Relaxed point defects in OsTeSe (P213)

Each is one defect in a periodic cell, named by the atoms that it adds and removes. Nearby atoms may have rearranged, and its site needn't be the most stable one. Unless it was free, the lattice is the bulk crystal's, which may come from another functional.

Te in place of one Os atom (Os15Se16Te17, charge +3, atomic moments summing to 0.9 μB), loosely relaxed in r2SCAN+rVV10:
48
Lattice="6.196 -6.196 -6.196 6.196 6.196 -6.196 6.196 -6.196 6.196" pbc="T T T"
Se 13.222 -0.881 -9.798
Os 9.252 -0.044 -9.229
Se 10.045 -2.346 -8.545
Se 14.73 -5.414 -6.958
Te 7.03 3.689 -7.03
Te 13.129 -2.324 -6.941
Se 8.557 0.738 -6.941
Os 15.501 -3.124 -6.255
Os 12.438 -6.16 -6.156
Os 9.349 -3.142 -6.248
Os 6.238 0.054 -6.168
Te 6.286 -6.1 -6.109
Se 11.638 -3.881 -5.443
Te 10.063 -0.794 -5.425
Se 5.427 2.322 -5.428
Te 8.521 -3.892 -3.884
Te 14.714 -3.885 -3.88
Se 6.957 -0.769 -3.874
Te 8.519 2.3 -3.879
Se 13.125 -6.949 -3.843
Os 12.367 -9.229 -3.156
Os 12.356 -3.062 -3.16
Os 9.264 -6.247 -3.051
Os 6.158 -3.041 -3.143
Os 9.245 -0.054 -3.061
Os 6.145 3.114 -3.134
Se 10.044 -8.529 -2.354
Se 3.859 -2.341 -2.363
Se 10.04 -2.346 -2.358
Te 5.411 -5.398 -2.313
Te 11.614 -5.411 -2.333
Te 5.455 0.752 -2.348
Se 2.593 0.834 -0.884
Te 13.184 -8.491 -0.797
Se 8.531 -5.426 -0.762
Te 6.966 -2.313 -0.785
Os 9.319 -3.147 -0.06
Os 3.157 -3.155 -0.049
Os 6.223 -6.149 0.051
Te 10.053 -6.948 0.731
Se 5.46 -3.851 0.728
Se 11.533 -9.81 0.808
Te 3.884 -0.801 0.773
Te 9.878 -0.848 0.837
Se 6.972 -6.97 2.331
Te 8.525 -3.891 2.306
Os 9.272 -6.258 3.099
Te 5.359 -5.344 3.674

Te in place of one Os atom (Os15Se16Te17, charge +5, atomic moments summing to 0.9 μB), loosely relaxed in r2SCAN+rVV10:
48
Lattice="6.196 -6.196 -6.196 6.196 6.196 -6.196 6.196 -6.196 6.196" pbc="T T T"
Se 13.224 -0.869 -9.787
Os 9.256 -0.042 -9.227
Se 10.047 -2.347 -8.549
Te 7.04 3.641 -7.038
Te 13.132 -2.322 -6.937
Se 8.562 0.732 -6.939
Os 9.344 -3.154 -6.252
Os 15.511 -3.151 -6.255
Os 12.445 -6.154 -6.153
Os 6.24 0.06 -6.164
Te 6.276 -6.12 -6.126
Se 11.646 -3.884 -5.441
Te 10.067 -0.797 -5.43
Te 8.528 -3.886 -3.88
Te 14.716 -3.886 -3.874
Se 6.966 -0.76 -3.876
Se 13.162 -0.775 -3.876
Te 8.527 2.303 -3.88
Se 13.123 -6.942 -3.838
Os 12.367 -9.226 -3.151
Os 12.348 -3.056 -3.15
Os 6.157 -3.045 -3.159
Os 6.153 3.132 -3.159
Os 9.25 -6.246 -3.056
Os 9.25 -0.064 -3.055
Se 10.039 -8.53 -2.353
Se 3.857 -2.338 -2.365
Se 10.036 -2.347 -2.357
Te 5.403 -5.394 -2.301
Te 11.606 -5.417 -2.329
Te 5.461 0.754 -2.35
Se 2.616 0.828 -0.873
Te 13.187 -8.495 -0.8
Se 8.528 -5.426 -0.762
Te 6.963 -2.307 -0.787
Se 8.527 0.772 -0.774
Os 9.33 -3.148 -0.061
Os 3.159 -3.148 -0.047
Os 6.229 -6.146 0.053
Te 10.051 -6.942 0.735
Se 5.461 -3.849 0.725
Se 11.519 -9.774 0.826
Se 11.609 -3.872 0.763
Te 3.897 -0.803 0.781
Te 9.856 -0.85 0.845
Te 8.523 -3.884 2.314
Os 9.252 -6.254 3.113
Te 5.356 -5.34 3.649

Se in place of one Os atom (Os15Se17Te16, charge +2), loosely relaxed in r2SCAN+rVV10:
48
Lattice="6.196 -6.196 -6.196 6.196 6.196 -6.196 6.196 -6.196 6.196" pbc="T T T"
Se 13.206 -0.85 -9.872
Os 12.355 -3.072 -9.304
Os 9.265 -0.038 -9.225
Se 10.057 -2.338 -8.527
Te 6.99 -2.289 -6.968
Te 7.026 3.744 -6.999
Se 14.744 -5.406 -6.938
Te 13.147 -2.306 -6.933
Se 8.564 0.752 -6.932
Se 6.239 -6.138 -6.153
Os 9.352 -3.137 -6.234
Os 12.443 -6.148 -6.14
Os 6.247 0.067 -6.15
Te 10.071 -6.974 -5.416
Te 16.121 -7.023 -5.354
Se 11.648 -3.864 -5.426
Te 10.073 -0.784 -5.414
Se 5.437 2.343 -5.399
Te 8.524 -3.885 -3.872
Te 14.722 -3.876 -3.862
Se 6.967 -0.758 -3.852
Te 8.528 2.316 -3.863
Se 13.135 -6.941 -3.829
Os 12.372 -9.223 -3.134
Os 6.167 -3.037 -3.133
Os 12.368 -3.043 -3.133
Os 3.091 -0.044 -3.074
Os 9.273 -6.234 -3.036
Os 9.264 -0.034 -3.048
Se 10.051 -8.515 -2.335
Te 5.436 -5.403 -2.317
Te 11.623 -5.395 -2.314
Se 3.866 -2.331 -2.348
Se 10.045 -2.335 -2.345
Te 5.458 0.768 -2.324
Se 2.524 0.826 -0.85
Te 6.971 -2.303 -0.77
Se 8.541 -5.418 -0.745
Os 9.32 -9.31 -0.034
Os 3.156 -3.136 -0.038
Os 9.33 -3.13 -0.036
Os 6.234 -6.137 0.065
Se 5.461 -3.842 0.748
Se 11.562 -9.87 0.803
Te 10.067 -6.944 0.755
Te 8.531 -3.878 2.326
Se 6.977 -6.954 2.358
Te 5.383 -5.341 3.738

Se in place of one Os atom (Os15Se17Te16, charge +4, atomic moments summing to 1.8 μB), loosely relaxed in r2SCAN+rVV10:
48
Lattice="6.196 -6.196 -6.196 6.196 6.196 -6.196 6.196 -6.196 6.196" pbc="T T T"
Se 13.213 -0.864 -9.843
Os 9.256 -0.048 -9.233
Se 10.047 -2.349 -8.544
Se 14.732 -5.424 -6.954
Te 6.99 -2.304 -6.983
Te 7.029 3.696 -7.027
Te 13.137 -2.317 -6.945
Se 8.562 0.74 -6.941
Os 9.341 -3.153 -6.252
Se 6.237 -6.157 -6.171
Os 12.445 -6.157 -6.15
Os 15.512 -3.144 -6.249
Os 6.245 0.061 -6.166
Se 11.647 -3.882 -5.441
Te 10.068 -0.796 -5.425
Te 8.52 -3.89 -3.89
Te 14.717 -3.886 -3.869
Se 6.968 -0.761 -3.872
Te 8.53 2.305 -3.873
Se 13.128 -6.952 -3.842
Os 6.157 -3.049 -3.159
Os 6.152 3.129 -3.157
Os 12.365 -9.237 -3.141
Os 9.251 -6.242 -3.062
Os 12.352 -3.048 -3.144
Os 9.262 -0.054 -3.046
Se 10.04 -8.526 -2.352
Se 3.857 -2.337 -2.363
Se 10.032 -2.349 -2.355
Te 5.418 -5.409 -2.317
Te 11.612 -5.418 -2.329
Te 5.456 0.758 -2.338
Se 2.537 0.814 -0.871
Se 8.529 -5.425 -0.765
Te 6.961 -2.31 -0.784
Os 3.147 -3.137 -0.046
Os 9.33 -3.139 -0.049
Os 6.23 -6.146 0.057
Te 10.056 -6.946 0.734
Se 5.452 -3.85 0.73
Se 11.532 -9.823 0.811
Se 11.611 -3.867 0.764
Te 3.876 -0.781 0.761
Te 9.914 -0.835 0.834
Se 6.979 -6.968 2.334
Te 8.527 -3.883 2.315
Os 9.274 -6.252 3.104
Te 5.373 -5.352 3.696

Se in place of one Os atom (Os15Se17Te16, charge +3, atomic moments summing to 0.9 μB), loosely relaxed in r2SCAN+rVV10:
48
Lattice="6.196 -6.196 -6.196 6.196 6.196 -6.196 6.196 -6.196 6.196" pbc="T T T"
Se 13.206 -0.867 -9.885
Os 9.26 -0.044 -9.238
Se 10.049 -2.346 -8.544
Se 14.732 -5.42 -6.956
Te 13.14 -2.314 -6.951
Te 7.025 3.701 -7.022
Se 8.563 0.739 -6.945
Os 9.34 -3.147 -6.25
Se 6.245 -6.158 -6.167
Os 12.441 -6.159 -6.155
Os 15.509 -3.134 -6.244
Os 6.242 0.06 -6.165
Se 11.642 -3.879 -5.442
Te 10.067 -0.792 -5.424
Se 5.42 2.337 -5.408
Te 8.519 -3.895 -3.886
Te 14.715 -3.882 -3.871
Se 6.964 -0.769 -3.866
Te 8.525 2.305 -3.872
Se 13.131 -6.945 -3.844
Os 12.364 -9.228 -3.152
Os 6.154 -3.055 -3.159
Os 9.261 -6.246 -3.052
Os 12.357 -3.043 -3.147
Os 9.255 -0.048 -3.058
Os 6.149 3.111 -3.132
Se 3.859 -2.342 -2.36
Se 10.035 -2.344 -2.356
Se 10.042 -8.526 -2.35
Te 5.43 -5.419 -2.329
Te 11.614 -5.407 -2.329
Te 5.451 0.751 -2.339
Se 2.533 0.813 -0.867
Te 13.183 -8.501 -0.796
Se 8.53 -5.427 -0.764
Te 6.965 -2.314 -0.786
Os 6.227 -6.148 0.048
Os 3.15 -3.14 -0.047
Os 9.331 -3.141 -0.045
Te 10.056 -6.945 0.738
Se 5.452 -3.856 0.73
Se 11.537 -9.834 0.799
Te 3.873 -0.782 0.768
Te 9.919 -0.834 0.831
Se 6.968 -6.957 2.339
Te 8.526 -3.887 2.317
Os 9.279 -6.256 3.106
Te 5.375 -5.349 3.723

Se in place of one Os atom (Os15Se17Te16, charge +5, atomic moments summing to 0.9 μB), loosely relaxed in r2SCAN+rVV10:
48
Lattice="6.196 -6.196 -6.196 6.196 6.196 -6.196 6.196 -6.196 6.196" pbc="T T T"
Se 13.213 -0.867 -9.839
Os 9.254 -0.05 -9.236
Se 10.049 -2.351 -8.548
Te 6.997 -2.308 -6.99
Te 7.035 3.659 -7.031
Te 13.139 -2.316 -6.94
Se 8.566 0.736 -6.942
Os 9.338 -3.155 -6.256
Os 15.52 -3.164 -6.254
Se 6.247 -6.162 -6.177
Os 6.245 0.067 -6.166
Os 12.445 -6.155 -6.149
Te 16.105 -7.028 -5.362
Se 11.649 -3.885 -5.435
Te 10.07 -0.795 -5.424
Te 8.523 -3.889 -3.89
Te 14.716 -3.887 -3.869
Se 6.973 -0.76 -3.869
Te 8.533 2.305 -3.874
Se 13.126 -6.948 -3.842
Os 6.154 -3.057 -3.168
Os 6.156 3.125 -3.156
Os 12.363 -9.233 -3.142
Os 9.244 -6.244 -3.064
Os 12.352 -3.041 -3.137
Os 9.262 -0.053 -3.044
Se 10.038 -8.527 -2.355
Se 3.855 -2.338 -2.362
Se 10.03 -2.346 -2.354
Te 5.413 -5.414 -2.312
Te 11.607 -5.417 -2.327
Te 5.459 0.752 -2.338
Se 2.554 0.811 -0.874
Se 8.521 -5.423 -0.773
Te 6.962 -2.309 -0.781
Se 8.522 0.769 -0.769
Os 3.149 -3.135 -0.045
Os 9.343 -3.142 -0.044
Os 6.23 -6.146 0.056
Te 10.05 -6.935 0.73
Se 5.452 -3.853 0.73
Se 11.511 -9.758 0.831
Se 11.605 -3.862 0.776
Te 3.877 -0.782 0.765
Se 6.978 -6.966 2.33
Te 8.526 -3.881 2.318
Os 9.275 -6.255 3.103
Te 5.375 -5.352 3.696
